Relaxed point defects in Sn2Sb2Se5 (P-3m1)

Each is one defect in a periodic cell, named by the atoms that it adds and removes. Nearby atoms may have rearranged, and its site needn't be the most stable one. Unless it was free, the lattice is the bulk crystal's, which may come from another functional.

One Se vacancy (Sb14Se34Sn14, charge +2), loosely relaxed in r2SCAN+rVV10:
62
Lattice="8.2266 7.1245 0 -2.0567 10.6867 0 0 0 16.5979" pbc="T T T"
Se 2.024 10.685 0.025
Se 2.113 3.496 0.084
Se 8.123 7.093 0.11
Se 6.187 10.781 0.091
Sn 6.133 5.96 1.699
Sn 2.047 13.014 1.699
Sn 6.215 13.096 1.707
Sn 2.013 5.919 1.762
Sn 4.147 9.449 1.788
Sn 0.026 9.545 1.789
Sn -0.003 2.368 1.865
Se -0.03 4.795 3.512
Se 6.15 8.228 3.515
Se 0.08 11.86 3.491
Se 2.06 8.289 3.642
Se 4.298 11.71 3.719
Se 3.903 4.615 3.766
Se 6.18 15.656 3.754
Sb 0.019 7.055 5.437
Sb 4.11 7.16 5.407
Sb 2.005 10.631 5.415
Sb 6.062 10.695 5.403
Sb 2.185 3.614 5.484
Sb 4.126 14.23 5.519
Sb 6.183 17.644 5.508
Se 2.118 5.934 6.94
Se 0.03 9.43 6.944
Se 4.099 9.501 6.915
Se 6.142 12.983 6.938
Se 6.239 5.872 6.967
Se 2.068 13.108 6.965
Se -0.026 4.712 9.63
Se 6.18 8.363 9.628
Se -0.074 11.91 9.634
Se 4.118 4.773 9.682
Se 2.031 8.326 9.658
Se 4.108 11.914 9.679
Se 6.145 15.421 9.68
Sb -0.002 0.084 11.115
Sb 2.035 3.587 11.114
Sb 0.007 7.166 11.116
Sb 4.12 7.171 11.136
Sb 2.04 10.712 11.13
Sb 6.185 10.72 11.104
Sb 4.12 14.28 11.118
Se 0.018 2.366 13.014
Se 2.07 5.958 13.016
Se 0.025 9.502 12.983
Se 4.087 9.506 13.009
Se 6.165 5.993 13.078
Se 2.024 13.04 13.056
Se 6.194 13.063 13.082
Sn 0.012 4.79 14.747
Sn 4.126 4.773 14.747
Sn 2.062 8.345 14.683
Sn 0.026 11.892 14.72
Sn 6.156 8.334 14.756
Sn 4.124 11.911 14.772
Sn 6.155 15.451 14.76
Se 4.145 14.247 16.473
Se 0.009 7.057 16.594
Se 4.145 7.127 16.574

One Sb vacancy (Sb13Se35Sn14, charge -3), loosely relaxed in r2SCAN+rVV10:
62
Lattice="8.2266 7.1245 0 -2.0567 10.6867 0 0 0 16.5979" pbc="T T T"
Sn 2.065 5.924 1.829
Sn 0.008 2.352 1.881
Sn 6.187 5.94 1.881
Sn -0.012 9.489 1.888
Sn 4.196 9.478 1.905
Sn 2.016 12.991 1.892
Sn 6.146 13.116 1.897
Se 0.026 4.721 3.517
Se 4.131 4.753 3.513
Se 2.03 8.289 3.51
Se 6.208 8.325 3.517
Se 0.026 11.844 3.529
Se 4.127 11.86 3.454
Se 6.144 15.427 3.532
Sb 1.94 3.486 5.488
Sb 4.216 6.999 5.503
Sb 0.037 7.245 5.499
Sb 2.016 10.615 5.487
Sb 6.257 10.65 5.498
Sb 4.112 14.305 5.505
Se -0.009 2.436 6.873
Se 6.129 5.848 6.907
Se 2.097 5.921 6.902
Se 0.11 9.474 6.875
Se 4.203 9.455 6.909
Se 2.016 12.986 6.912
Se 6.189 13.114 6.924
Se -0.011 4.822 9.687
Se 4.065 4.758 9.686
Se 2.062 8.305 9.685
Se 6.155 8.304 9.655
Se -0.046 11.887 9.658
Se 4.086 11.892 9.661
Se 6.158 15.482 9.652
Sb 0.002 0.025 11.154
Sb 2.047 3.605 11.18
Sb 0.009 7.16 11.174
Sb 4.122 7.152 11.172
Sb 2.05 10.722 11.167
Sb 6.163 10.726 11.168
Sb 4.114 14.289 11.162
Se -0.026 2.407 12.997
Se 2.05 5.943 13.007
Se 6.168 5.912 13.002
Se 0.027 9.534 13
Se 4.131 9.523 12.99
Se 2.068 13.074 12.983
Se 6.163 13.063 12.992
Sn -0.008 4.754 14.823
Sn 4.118 4.765 14.819
Sn 2.048 8.333 14.829
Sn 6.173 8.326 14.806
Sn -0.003 11.892 14.812
Sn 4.11 11.888 14.833
Sn 6.171 15.453 14.814
Se 2.047 3.58 16.539
Se 0.026 7.142 16.539
Se 4.115 7.106 16.536
Se 6.152 10.637 16.549
Se -2.044 10.68 16.545
Se 2.02 10.707 16.546
Se 4.161 14.266 16.537

One Sn vacancy (Sb14Se35Sn13, charge -2), relaxed in r2SCAN+rVV10:
62
Lattice="8.2266 7.1245 0 -2.0567 10.6867 0 0 0 16.5979" pbc="T T T"
Se 4.116 14.249 0.026
Sn 2.025 5.873 1.824
Sn 6.216 5.973 1.81
Sn -0.023 9.539 1.808
Sn 4.174 9.476 1.809
Sn 6.199 12.989 1.81
Sn 2.006 13.057 1.814
Se 4.122 4.733 3.527
Se 2.053 8.301 3.527
Se 4.111 11.868 3.52
Se 6.17 15.416 3.518
Se 0.02 4.735 3.571
Se 6.152 8.306 3.567
Se 0.001 11.855 3.568
Sb 1.946 10.694 5.347
Sb 2.046 3.558 5.412
Sb 0.034 6.977 5.366
Sb 4.202 7.172 5.358
Sb 6.152 10.627 5.406
Sb -2.02 10.666 5.392
Sb 4.114 14.214 5.426
Se 0.013 2.351 6.887
Se 2.05 5.887 6.902
Se 6.212 5.913 6.883
Se 0.011 9.528 6.878
Se 4.185 9.458 6.887
Se 6.183 13.03 6.895
Se 2.078 13.061 6.892
Se -0.035 4.783 9.684
Se 4.098 4.772 9.685
Se 2.026 8.342 9.681
Se 6.153 8.31 9.697
Se -0.007 11.911 9.689
Se 4.089 11.908 9.693
Se 6.147 15.457 9.691
Sb 2.08 3.583 11.181
Sb -0.002 7.152 11.184
Sb 4.127 7.163 11.183
Sb 8.202 7.15 11.203
Sb 2.037 10.727 11.188
Sb 6.175 10.754 11.18
Sb 4.116 14.285 11.199
Se 0.004 2.394 13.038
Se 2.05 5.953 13.045
Se 6.193 5.977 13.018
Se 0.003 9.522 13.041
Se 4.114 9.513 13.038
Se 2.035 13.092 13.025
Se 6.175 13.051 13.015
Sn -0.014 4.753 14.841
Sn 2.061 8.331 14.783
Sn 6.18 8.329 14.832
Sn -0.009 11.904 14.836
Sn 4.047 4.725 14.871
Sn 4.181 11.865 14.862
Sn 6.157 15.528 14.877
Se 0.001 0.016 16.586
Se 2.061 3.564 16.586
Se 0.003 7.129 16.596
Se 4.113 7.132 16.596
Se 2.056 10.686 16.587
Se 6.177 10.681 16.582

One interstitial Se atom (Sb14Se36Sn14, charge -2), loosely relaxed in r2SCAN+rVV10:
64
Lattice="8.2266 7.1245 0 -2.0567 10.6867 0 0 0 16.5979" pbc="T T T"
Sn 6.419 6.056 1.53
Sn 2.112 5.952 1.663
Sn 2.119 13.128 1.687
Sn 4.094 9.473 1.801
Sn 6.229 12.967 1.833
Sn 0.014 2.352 1.866
Sn 0.013 9.48 1.87
Se 4.444 4.95 2.833
Se 6.181 8.276 3.432
Se 4.054 11.821 3.44
Se 6.161 15.385 3.399
Se -0.025 4.671 3.488
Se 2.049 8.213 3.464
Se -0.122 11.714 3.578
Se 2.988 4.03 5.073
Sb 6.161 17.756 5.228
Sb 6.155 10.659 5.295
Sb -0.166 7.054 5.42
Sb 2.099 10.499 5.431
Sb 3.82 6.769 5.54
Sb 3.565 14.138 5.551
Se -0.181 2.193 6.828
Se 4.141 9.304 6.775
Se -0.076 9.454 6.801
Se 6.156 12.977 6.827
Se 5.973 5.76 6.9
Se 1.778 6.409 7.268
Se 2.362 12.493 7.285
Sb 2.112 3.578 7.482
Se 6.219 15.439 9.62
Se -0.012 4.657 9.73
Se 4.037 4.71 9.666
Se 6.151 8.316 9.674
Se 2.118 8.509 9.728
Se 4.273 11.773 9.732
Se 0.047 11.851 9.748
Sb 0.029 7.22 11.148
Sb 4.157 7.203 11.195
Sb -2.043 10.696 11.153
Sb 2.181 10.729 11.221
Sb 6.251 10.67 11.214
Sb 4.224 14.252 11.169
Sb 2.134 3.578 11.254
Se 6.217 5.951 12.918
Se 6.237 13.115 12.921
Se 0.061 2.269 13.035
Se 2.057 5.952 13.012
Se 0.023 9.45 12.958
Se 4.143 9.421 13.028
Se 2.231 13.163 12.995
Sn 4.155 4.785 14.748
Sn 0.138 11.912 14.733
Sn 6.244 15.462 14.736
Sn 0.026 4.76 14.773
Sn 2.079 8.303 14.81
Sn 6.275 8.309 14.765
Sn 4.179 11.857 14.841
Se -1.794 10.742 16.324
Se 2.107 3.557 16.435
Se -0.068 7.053 16.456
Se 4.113 7.138 16.497
Se 6.21 10.616 16.529
Se 2.161 10.705 16.463
Se 4.111 14.187 16.504

One interstitial Sb atom (Sb15Se35Sn14, charge +3), relaxed in r2SCAN+rVV10:
64
Lattice="8.2266 7.1245 0 -2.0567 10.6867 0 0 0 16.5979" pbc="T T T"
Se 2.072 3.569 0.021
Se -0.015 7.105 0.046
Se 4.096 7.126 0.014
Sn 6.196 13.01 1.743
Sn 2.075 13.079 1.744
Sn 0 2.375 1.756
Sn 2.054 5.917 1.829
Sn 6.167 5.909 1.752
Sn 0.021 9.484 1.759
Sn 4.066 9.472 1.758
Se -0.013 4.729 3.53
Se 4.137 4.719 3.537
Se 2.076 8.31 3.528
Se 6.137 8.3 3.472
Se 0.034 11.881 3.467
Se 6.189 15.383 3.457
Se 4.105 11.842 3.581
Sb -2.043 10.657 4.967
Sb 2.186 3.573 5.353
Sb -0.029 6.953 5.376
Sb 4.023 7.168 5.366
Sb 6.104 10.649 5.377
Sb 2.122 10.71 5.387
Sb 4.133 14.143 5.351
Se 0.069 2.352 6.741
Se 6.22 5.915 6.722
Se -0.03 9.461 6.749
Se 2.085 5.905 6.879
Se 4.111 9.496 6.908
Se 6.192 12.997 6.885
Se 2.113 13.051 6.895
Sb -2.048 10.681 8.3
Se -0.022 4.814 9.71
Se 4.056 4.762 9.699
Se 2.056 8.318 9.685
Se 4.082 11.906 9.716
Se 6.2 8.348 9.846
Se -0.044 11.903 9.87
Se 6.101 15.452 9.851
Sb 2.036 3.673 11.244
Sb 4.045 7.106 11.207
Sb 0.064 7.164 11.217
Sb 2.138 10.644 11.229
Sb 6.193 10.856 11.218
Sb 3.98 14.236 11.24
Sb 8.203 7.157 11.628
Se 2.066 5.97 13.016
Se -0.021 2.426 13.136
Se 6.135 5.934 13.125
Se 0.032 9.512 13.122
Se 4.094 9.502 13.067
Se 2.032 13.093 13.059
Se 6.181 13.082 13.064
Sn 2.099 8.34 14.834
Sn 6.146 8.328 14.838
Sn 0 11.9 14.843
Sn 4.114 11.893 14.765
Sn 6.168 15.435 14.838
Sn 4.091 4.733 14.852
Sn -0.029 4.802 14.85
Se 6.186 10.707 16.547
Se 0 0 16.596
Se 2.071 10.686 16.582
Se 4.099 14.244 16.571

One interstitial Sn atom (Sb14Se35Sn15, charge +2), relaxed in r2SCAN+rVV10:
64
Lattice="8.2266 7.1245 0 -2.0567 10.6867 0 0 0 16.5979" pbc="T T T"
Se -0.001 0 -0.001
Se 2.083 3.579 0.003
Se -0.015 7.092 0.025
Se 4.086 7.125 0
Se 2.082 10.687 -0.001
Sn 6.164 5.911 1.746
Sn 6.189 13.009 1.746
Sn 0.002 2.373 1.753
Sn 2.056 5.916 1.817
Sn 0.021 9.479 1.753
Sn 4.071 9.473 1.764
Sn 2.08 13.071 1.752
Se -0.008 4.723 3.506
Se 4.134 4.732 3.519
Se 2.072 8.309 3.509
Se 6.175 8.277 3.487
Se -0.003 11.847 3.487
Se 4.103 11.841 3.541
Se 6.182 15.424 3.475
Sb -2.042 10.637 4.988
Sb 2.127 3.556 5.371
Sb -0.011 6.99 5.393
Sb 4.056 7.121 5.38
Sb 2.121 10.663 5.393
Sb 6.149 10.664 5.39
Sb 4.091 14.167 5.365
Se 0.052 2.459 6.792
Se 6.134 5.867 6.755
Se 0.056 9.413 6.765
Se 2.081 5.901 6.876
Se 4.139 9.49 6.894
Se 2.095 13.041 6.888
Se 6.191 13.011 6.877
Sn -2.051 10.684 8.303
Se -0.02 4.798 9.717
Se 4.077 4.774 9.705
Se 2.026 8.323 9.7
Se 4.089 11.911 9.719
Se 6.108 8.401 9.83
Se 0.047 11.955 9.836
Se 6.117 15.338 9.799
Sb 2.08 3.648 11.227
Sb 0.014 7.145 11.204
Sb 4.046 7.152 11.202
Sb 2.106 10.691 11.212
Sb 6.177 10.818 11.2
Sb 4.042 14.253 11.222
Sb 8.201 7.178 11.607
Se -0.014 2.384 13.116
Se 2.068 5.973 13.059
Se 6.175 5.968 13.104
Se -0.008 9.536 13.105
Se 4.099 9.504 13.087
Se 2.033 13.079 13.078
Se 6.176 13.088 13.091
Sn 4.086 4.74 14.844
Sn -0.022 4.803 14.849
Sn 2.096 8.339 14.829
Sn 6.145 8.332 14.843
Sn 0.004 11.897 14.847
Sn 4.112 11.895 14.778
Sn 6.165 15.438 14.841
Se 6.185 10.719 16.567
Se 4.089 14.233 16.591

Se in place of one Sb atom (Sb13Se36Sn14, charge +1), loosely relaxed in r2SCAN+rVV10:
63
Lattice="8.2266 7.1245 0 -2.0567 10.6867 0 0 0 16.5979" pbc="T T T"
Se 4.184 7.218 0.003
Se 6.152 10.843 0.05
Sn -0.022 2.354 1.839
Sn 2.032 5.874 1.796
Sn 6.138 5.905 1.799
Sn -0.026 9.497 1.757
Sn 4.125 9.463 1.807
Sn 1.966 13.004 1.843
Sn 6.154 13.078 1.837
Se 6.049 8.337 3.43
Se 0.047 4.748 3.475
Se 4.128 4.782 3.516
Se 2.054 8.317 3.489
Se -0.045 11.831 3.506
Se 4.178 11.941 3.468
Se 6.097 15.47 3.636
Sb 1.962 3.395 5.428
Sb 3.993 7.035 5.359
Sb 4.063 13.997 5.403
Sb 0.03 7.144 5.512
Sb 2.062 10.529 5.478
Sb 6.267 10.566 5.475
Se 5.728 17.315 5.494
Se 0.029 2.362 6.908
Se 2.072 5.886 6.886
Se 6.079 5.882 6.852
Se 4.236 9.484 6.888
Se 2.043 12.995 6.931
Se 6.221 13.059 6.926
Se 0.359 9.36 7.018
Se 0.023 4.85 9.671
Se 4.169 4.851 9.653
Se 6.174 8.344 9.674
Se 2.102 8.366 9.72
Se -0.027 11.905 9.667
Se 4.109 11.959 9.681
Se 6.183 15.495 9.663
Sb 2.029 3.593 11.146
Sb 4.121 14.276 11.139
Sb -0.004 0.026 11.153
Sb 0.025 7.148 11.166
Sb 4.147 7.143 11.19
Sb 2.042 10.703 11.184
Sb 6.163 10.723 11.18
Se 0.054 2.453 12.995
Se 4.182 9.591 13.03
Se 6.17 13.095 13.038
Se 2.066 5.968 13.054
Se 6.199 6.03 13.104
Se 0.049 9.565 13.056
Se 2.057 13.148 13.073
Sn 4.102 4.748 14.802
Sn -0.005 4.77 14.802
Sn 2.046 8.321 14.787
Sn 6.173 8.341 14.794
Sn -0.014 11.868 14.812
Sn 4.102 11.916 14.802
Sn 6.158 15.424 14.826
Se 0.073 7.177 16.533
Se 0.018 0.037 16.575
Se 2.056 3.599 16.571
Se 1.995 10.728 16.591
Se 4.143 14.292 16.582

Sb in place of one Se atom (Sb15Se34Sn14, charge -1), loosely relaxed in r2SCAN+rVV10:
63
Lattice="8.2266 7.1245 0 -2.0567 10.6867 0 0 0 16.5979" pbc="T T T"
Sn 0.002 2.349 1.827
Sn 2.056 5.903 1.819
Sn 6.174 5.922 1.828
Sn -0.014 9.491 1.813
Sn 4.136 9.488 1.81
Sn 2.051 13.041 1.841
Sn 6.172 13.041 1.84
Se 0.015 4.725 3.536
Se 4.181 4.798 3.475
Se 2.065 8.299 3.543
Se 6.175 8.304 3.546
Se 4.046 11.88 3.494
Se 6.192 15.351 3.482
Se -0.025 11.85 3.556
Sb -0.012 7.1 5.395
Sb 4.123 7.074 5.405
Sb 2.064 10.665 5.405
Sb 4.111 14.213 5.395
Sb 0.005 0.004 5.545
Sb 2.021 3.517 5.536
Sb 6.189 10.631 5.537
Se 2.083 5.93 6.901
Se 6.165 5.885 6.916
Se 0.047 9.457 6.905
Se 4.119 9.475 6.909
Se 2.121 13.037 6.906
Se 6.181 13.067 6.898
Sb 0.02 2.357 7.276
Se -0.014 4.816 9.677
Se 4.081 4.779 9.67
Se 2.045 8.333 9.673
Se 6.113 8.306 9.677
Se 0.014 11.88 9.665
Se 4.093 11.88 9.663
Se 6.162 15.474 9.66
Sb 0.002 0.007 11.153
Sb 2.069 3.605 11.166
Sb 4.098 7.139 11.171
Sb 0.004 7.181 11.174
Sb 2.085 10.709 11.163
Sb 6.164 10.722 11.164
Sb 4.119 14.283 11.164
Se -0.001 2.397 13.009
Se 2.046 5.948 13.011
Se 6.175 5.934 12.993
Se -0.002 9.526 13.021
Se 4.133 9.514 13.022
Se 2.076 13.092 12.993
Se 6.165 13.077 12.985
Sn -0.004 4.756 14.789
Sn 4.115 4.757 14.799
Sn 2.056 8.326 14.817
Sn 6.174 8.334 14.775
Sn -0.005 11.889 14.781
Sn 4.115 11.891 14.793
Sn 6.168 15.45 14.8
Se -2.007 10.7 16.535
Se 2.037 3.58 16.552
Se -0.002 7.132 16.574
Se 4.115 7.132 16.568
Se 2.066 10.697 16.56
Se 6.171 10.651 16.551
Se 4.105 14.25 16.58

Sn in place of one Se atom (Sb14Se34Sn15, charge -2), relaxed in r2SCAN+rVV10:
63
Lattice="8.2266 7.1245 0 -2.0567 10.6867 0 0 0 16.5979" pbc="T T T"
Se 2.053 3.563 0.009
Se 8.205 7.139 0.008
Se 6.177 10.69 0.03
Se 4.036 7.085 0.074
Se 0.01 7.213 0.054
Se 2.143 10.651 0.07
Se 4.114 14.255 0.066
Sn -0.002 2.353 1.783
Sn 2.054 5.918 1.78
Sn 6.18 5.908 1.798
Sn 0.012 9.494 1.781
Sn 4.124 9.483 1.77
Sn 2.072 13.054 1.798
Sn 6.172 13.052 1.803
Se -0.038 4.726 3.591
Se 4.117 4.742 3.564
Se 2.043 8.301 3.59
Se 6.194 8.28 3.591
Se 0.013 11.896 3.584
Se 4.117 11.863 3.57
Se 6.184 15.428 3.571
Sb 2.054 3.511 5.405
Sb 2.045 10.637 5.439
Sb 6.183 10.658 5.395
Sb 4.111 14.216 5.425
Sb 6.166 17.799 5.393
Sb 0.012 7.077 5.454
Sb 4.116 7.105 5.452
Se 0.028 2.361 6.912
Se 2.088 5.931 6.938
Se 6.243 5.935 6.897
Se 0.028 9.476 6.923
Se 4.126 9.476 6.928
Se 6.173 12.991 6.91
Se 2.045 13.078 6.9
Se 4.33 4.946 9.54
Se 3.842 11.989 9.587
Se 6.203 15.196 9.565
Se 0.006 4.698 9.694
Se 2.027 8.349 9.668
Se 6.161 8.382 9.698
Se -0.095 11.911 9.724
Sb 4.102 14.28 10.985
Sb -0.052 7.129 11.088
Sb 4.153 7.106 11.09
Sb 2.063 10.761 11.126
Sb 1.976 3.531 11.22
Sb 8.195 7.208 11.241
Sb 6.24 10.681 11.237
Sn 0.008 2.387 13.044
Se 2.093 5.937 13.102
Se 6.146 5.985 13.068
Se -0.046 9.483 13.062
Se 4.112 9.575 13.058
Se 2.05 13.046 13.078
Se 6.185 13.088 13.066
Sn -0.001 4.804 14.779
Sn 4.104 4.755 14.768
Sn 2.064 8.324 14.772
Sn 6.135 8.318 14.778
Sn 0.039 11.871 14.775
Sn 4.124 11.896 14.757
Sn 6.159 15.458 14.755

Sb in place of one Sn atom (Sb33Se80Sn31, charge +1), relaxed in r2SCAN+rVV10:
144
Lattice="16.4532 0 0 8.2266 14.2489 0 0 0 16.5979" pbc="T T T"
Se 16.452 7.121 -0.001
Se 14.394 10.682 0.002
Se 18.51 10.683 0.002
Se 12.338 14.244 0
Se 16.451 14.245 0.002
Se 20.567 14.245 -0.001
Se 16.453 0.053 0.062
Se 14.441 3.533 0.058
Se 18.461 3.531 0.059
Sn 4.117 2.361 1.807
Sn 8.221 2.363 1.808
Sn 12.322 2.362 1.808
Sb 16.448 2.362 1.802
Sn 6.163 5.924 1.81
Sn 10.277 5.925 1.811
Sn 14.387 5.932 1.808
Sn 18.508 5.933 1.807
Sn 8.219 9.484 1.81
Sn 12.332 9.486 1.809
Sn 16.447 9.491 1.806
Sn 20.561 9.486 1.808
Sn 10.282 13.038 1.808
Sn 14.392 13.046 1.806
Sn 18.499 13.048 1.806
Sn 22.609 13.038 1.809
Se 2.024 1.208 3.511
Se 14.441 1.205 3.51
Se 16.459 4.698 3.508
Se 6.186 1.184 3.56
Se 10.279 1.184 3.562
Se 4.119 4.748 3.555
Se 8.23 4.747 3.558
Se 12.343 4.748 3.555
Se 6.175 8.31 3.559
Se 10.29 8.308 3.559
Se 14.398 8.321 3.563
Se 18.519 8.321 3.562
Se 8.231 11.868 3.555
Se 12.351 11.863 3.564
Se 16.458 11.872 3.559
Se 20.562 11.862 3.562
Sb 8.217 0.006 5.414
Sb 2.047 3.546 5.435
Sb 14.39 3.548 5.435
Sb 6.161 3.553 5.431
Sb 10.273 3.555 5.431
Sb 4.108 7.107 5.432
Sb 8.215 7.11 5.438
Sb 12.322 7.108 5.433
Sb 6.163 10.67 5.432
Sb 10.265 10.668 5.433
Sb 14.365 10.658 5.416
Sb 18.516 10.659 5.413
Sb 24.668 14.235 5.432
Sb 16.441 7.121 5.453
Sb 12.344 14.223 5.455
Sb 20.542 14.228 5.455
Se 4.119 2.367 6.909
Se 8.233 2.374 6.906
Se 12.352 2.37 6.908
Se 16.46 2.367 6.908
Se 6.178 5.931 6.911
Se 10.29 5.932 6.913
Se 14.407 5.929 6.911
Se 18.516 5.927 6.909
Se 8.231 9.493 6.912
Se 12.342 9.49 6.909
Se 16.459 9.455 6.899
Se 20.577 9.493 6.906
Se 10.288 13.06 6.908
Se 14.38 13.074 6.902
Se 18.54 13.07 6.903
Se 22.631 13.059 6.911
Se 2.046 1.185 9.684
Se 6.156 1.192 9.688
Se 10.274 1.191 9.688
Se 14.386 1.184 9.685
Se 4.105 4.747 9.693
Se 12.329 4.745 9.694
Se 16.443 4.745 9.685
Se 8.216 4.768 9.703
Se 6.174 8.3 9.701
Se 10.257 8.299 9.702
Se 14.382 8.301 9.688
Se 18.504 8.301 9.689
Se 8.217 11.87 9.694
Se 12.324 11.87 9.687
Se 16.444 11.868 9.682
Se 20.563 11.867 9.687
Sb 8.235 7.128 11.146
Sb 0.007 0.008 11.16
Sb 4.122 0.003 11.156
Sb 8.234 0.004 11.166
Sb 12.346 0.002 11.156
Sb 2.059 3.564 11.159
Sb 6.167 3.559 11.172
Sb 10.298 3.56 11.17
Sb 14.408 3.564 11.159
Sb 12.358 7.125 11.17
Sb 16.461 7.131 11.157
Sb 20.564 7.126 11.17
Sb 10.294 10.701 11.17
Sb 14.403 10.69 11.165
Sb 18.518 10.69 11.166
Sb 22.628 10.699 11.168
Se 4.103 2.368 13.046
Se 8.219 2.365 13.041
Se 12.335 2.366 13.045
Se 16.446 2.369 13.043
Se 14.391 5.929 13.046
Se 18.501 5.93 13.046
Se 12.333 9.492 13.042
Se 16.446 9.494 13.039
Se 20.559 9.493 13.042
Se 10.275 13.058 13.046
Se 14.39 13.053 13.039
Se 18.501 13.054 13.038
Se 22.615 13.06 13.045
Se 6.137 5.916 13.075
Se 10.299 5.916 13.073
Se 8.221 9.527 13.078
Sn 2.066 1.188 14.779
Sn 6.176 1.188 14.788
Sn 10.285 1.188 14.789
Sn 14.398 1.188 14.779
Sn 8.23 4.748 14.799
Sn 4.127 4.758 14.772
Sn 12.335 4.76 14.773
Sn 16.458 4.76 14.78
Sn 6.169 8.318 14.8
Sn 10.292 8.317 14.798
Sn 14.403 8.318 14.788
Sn 18.513 8.32 14.788
Sn 8.232 11.867 14.772
Sn 12.348 11.877 14.788
Sn 16.458 11.878 14.785
Sn 20.567 11.879 14.789
Se 6.163 3.558 16.596
Se 10.289 3.559 16.595
Se 4.111 7.115 16.594
Se 8.225 7.118 16.594
Se 12.341 7.113 16.595
Se 6.174 10.685 16.595
Se 10.276 10.686 16.594

Sn in place of one Sb atom (Sb31Se80Sn33, charge -1), relaxed in r2SCAN+rVV10:
144
Lattice="16.4532 0 0 8.2266 14.2489 0 0 0 16.5979" pbc="T T T"
Se 4.111 7.122 0.003
Se 12.345 7.122 0.004
Se 16.456 7.119 0.003
Se 14.398 10.683 0.004
Se 18.513 10.685 0.004
Se 8.228 14.243 0.009
Se 16.455 14.244 0.003
Sn 4.103 2.357 1.831
Sn 8.226 2.365 1.818
Sn 12.343 2.357 1.832
Sn 16.449 2.351 1.834
Sn 6.169 5.922 1.817
Sn 10.278 5.923 1.82
Sn 14.386 5.919 1.81
Sn 18.515 5.918 1.811
Sn 8.221 9.495 1.831
Sn 12.328 9.483 1.813
Sn 16.45 9.487 1.805
Sn 20.57 9.481 1.812
Sn 10.27 13.053 1.835
Sn 14.393 13.057 1.812
Sn 18.506 13.059 1.813
Sn 22.628 13.053 1.834
Se 2.073 1.189 3.534
Se 6.188 1.191 3.545
Se 10.282 1.191 3.544
Se 14.392 1.191 3.531
Se 4.131 4.75 3.547
Se 12.337 4.752 3.544
Se 6.177 8.296 3.544
Se 10.29 8.294 3.542
Se 14.405 8.308 3.549
Se 8.234 11.852 3.525
Se 8.234 4.748 3.573
Se 16.463 4.75 3.56
Se 18.517 8.306 3.551
Se 12.354 11.868 3.559
Se 16.461 11.87 3.551
Se 20.571 11.869 3.559
Sb 6.151 3.539 5.438
Sb 10.288 3.537 5.437
Sb 4.111 7.107 5.43
Sb 8.218 7.122 5.436
Sb 12.327 7.106 5.429
Sb 16.444 7.113 5.437
Sb 14.394 10.67 5.435
Sb 18.499 10.668 5.438
Sb 16.451 14.236 5.43
Sb 18.47 3.55 5.472
Sb 14.423 3.55 5.472
Sb 10.299 10.694 5.472
Sb 22.598 10.697 5.471
Sn 8.221 14.236 5.467
Sb 12.321 14.205 5.471
Sb 20.579 14.202 5.474
Se 4.111 2.359 6.927
Se 8.239 2.367 6.908
Se 12.369 2.36 6.927
Se 6.181 5.931 6.907
Se 10.294 5.93 6.906
Se 14.403 5.941 6.915
Se 18.523 5.943 6.915
Se 8.238 9.512 6.925
Se 12.361 9.483 6.916
Se 16.463 9.492 6.915
Se 20.567 9.486 6.917
Se 14.423 13.048 6.915
Se 18.507 13.046 6.917
Se 16.459 2.489 6.963
Se 10.394 12.988 6.956
Se 22.527 12.994 6.962
Se 2.047 1.182 9.693
Se 6.163 1.179 9.693
Se 10.276 1.177 9.693
Se 14.392 1.181 9.692
Se 4.103 4.748 9.693
Se 8.219 4.745 9.688
Se 12.334 4.745 9.693
Se 16.446 4.771 9.705
Se 6.159 8.311 9.692
Se 10.277 8.31 9.693
Se 14.392 8.308 9.699
Se 18.499 8.309 9.698
Se 8.217 11.873 9.694
Se 12.354 11.859 9.705
Se 16.444 11.862 9.7
Se 20.537 11.857 9.705
Sb 0.009 0.003 11.169
Sb 4.131 0.001 11.174
Sb 8.236 0.002 11.178
Sb 12.343 -0.001 11.172
Sb 2.069 3.574 11.173
Sb 6.185 3.567 11.173
Sb 10.29 3.566 11.174
Sb 14.407 3.572 11.172
Sb 4.122 7.129 11.178
Sb 8.236 7.125 11.174
Sb 12.349 7.127 11.178
Sb 16.463 7.131 11.185
Sb 6.173 10.686 11.175
Sb 10.3 10.688 11.173
Sb 14.41 10.687 11.186
Sb 18.514 10.686 11.187
Se 4.105 2.367 13.042
Se 8.221 2.365 13.033
Se 12.338 2.367 13.043
Se 16.449 2.37 13.047
Se 6.164 5.931 13.035
Se 10.279 5.929 13.034
Se 14.389 5.929 13.047
Se 18.508 5.93 13.048
Se 8.221 9.495 13.043
Se 12.331 9.491 13.049
Se 20.564 9.492 13.049
Se 10.279 13.054 13.047
Se 14.392 13.057 13.048
Se 18.506 13.057 13.048
Se 22.618 13.055 13.047
Se 16.448 9.494 13.074
Sn 2.067 1.192 14.801
Sn 6.176 1.2 14.805
Sn 10.292 1.2 14.805
Sn 14.402 1.193 14.8
Sn 4.128 4.748 14.806
Sn 12.341 4.748 14.805
Sn 8.234 4.752 14.814
Sn 16.46 4.751 14.803
Sn 6.185 8.312 14.806
Sn 10.281 8.312 14.807
Sn 14.403 8.315 14.801
Sn 18.519 8.317 14.8
Sn 8.234 11.875 14.801
Sn 12.345 11.88 14.804
Sn 16.461 11.879 14.8
Sn 20.577 11.88 14.804
Se 2.058 3.559 16.593
Se 6.174 3.559 16.577
Se 10.283 3.559 16.576
Se 14.398 3.56 16.592
Se 8.227 7.112 16.574
Se 6.17 10.681 16.595
Se 10.286 10.68 16.593
Se 12.345 14.244 16.592
Se 20.565 14.244 16.592
